Relaxed structures from a DFT study of atomic O adsorbed on amorphous Al2O3 with 7.2 F per nm²

They can include metastable forms and reference structures, such as a clean host or a free molecule. Learned potentials proposed many of the starting structures, and made any amorphous part.

A slab (Al36F8H6O54), relaxed in r2SCAN+rVV10 with the first 52 atoms held:
104
Lattice="10.3634 0 0 -0.0736 10.699 0 0 0 28" pbc="T T F"
H 0.559 4.656 5
H 9.607 0.713 5.199
H 5.632 10.403 5.731
O 0.467 5.129 5.829
O 9.748 10.666 5.761
H 9.216 6.821 6.071
O 5.081 10.394 6.52
H 5.85 3.325 6.611
H 1.074 0.032 6.696
O 8.667 6.339 6.703
O 9.895 2.857 6.856
O 7.309 9.059 6.923
O 7.394 1.112 7.008
O 5.21 2.731 7.013
O 2.407 3.369 7.13
Al 9.449 4.684 7.081
Al 1.776 5.05 7.104
O 2.843 6.349 7.106
Al 8.641 10.293 7.097
O 1.708 0.529 7.281
Al 1.059 2.227 7.485
Al 5.694 1.061 7.626
O 7.882 4.029 7.639
O 9.609 8.793 7.656
Al 8.473 2.212 7.85
Al 5.698 9.097 7.78
Al 8.071 7.673 7.858
O 3.776 9.044 8.201
Al 3.864 3.176 8.336
O 0.419 4.942 8.326
O 9.387 0.712 8.424
Al 3.141 7.388 8.432
O 4.031 1.361 8.509
O 6.329 7.542 8.528
Al 2.936 10.63 8.5
O 5.972 10.427 8.972
Al 6.879 4.149 9.114
O 0.801 2.328 9.245
O 5.134 4.168 9.174
Al 10.305 8.272 9.16
O 1.593 7.613 9.329
O 9.011 7.104 9.36
O 7.605 2.534 9.503
O 2.728 4.054 9.619
Al 0.226 0.58 9.739
O 4.096 6.629 9.674
Al 0.954 4.024 9.782
O 1.936 10.629 9.955
O 7.274 5.504 10.122
Al 5.875 6.843 10.183
O 9.971 9.604 10.252
Al 4.009 4.947 10.604
Al 8.878 5.947 10.689
Al 5.916 10.076 10.673
O 10.062 4.619 10.871
Al 8.142 1.818 11.043
Al 1.967 7.263 11.049
O 9.839 1.278 11.237
O 6.337 8.363 11.198
O 7.058 0.512 11.484
O 2.456 5.645 11.51
O 4.488 10.55 11.632
O 5.21 5.692 11.651
O 0.299 7.481 11.68
Al 2.649 10.411 11.658
O 2.796 8.524 11.977
Al 10.039 9.218 11.953
O 8.101 3.196 12.136
O 2.412 1.473 12.225
O 5.321 2.477 12.288
O 8.617 5.874 12.506
O 0.971 10.227 12.534
Al 0.639 1.278 12.636
Al 9.593 4.259 12.688
F 0.577 3.089 12.778
Al 5.762 0.668 12.924
O 8.793 8.458 12.931
Al 3.705 2.368 12.991
Al 7.003 8.465 12.951
Al 2.256 5.243 13.245
Al 6.708 3.12 13.255
Al 5.081 5.873 13.395
Al 9.961 6.979 13.356
O 3.338 3.953 13.473
O 0.544 5.444 13.483
Al 2.749 8.158 13.727
O 6.457 9.918 13.713
O 6.453 7.003 13.769
O 3.44 6.532 13.864
F 4.268 1.066 14.027
O 6.197 4.614 14.033
O 9.221 0.133 14.094
O 9.982 1.397 14.139
O 6.812 1.631 14.128
Al 7.675 5.644 14.109
F 1.034 7.902 14.157
O 8.711 4.075 14.374
F 3.373 9.362 14.633
Al 7.595 0.252 14.918
F 8.922 6.683 14.855
Al 9.438 2.737 15.283
F 8.364 1.724 16.12
F 0.433 3.25 16.056
F 7.327 10.007 16.263
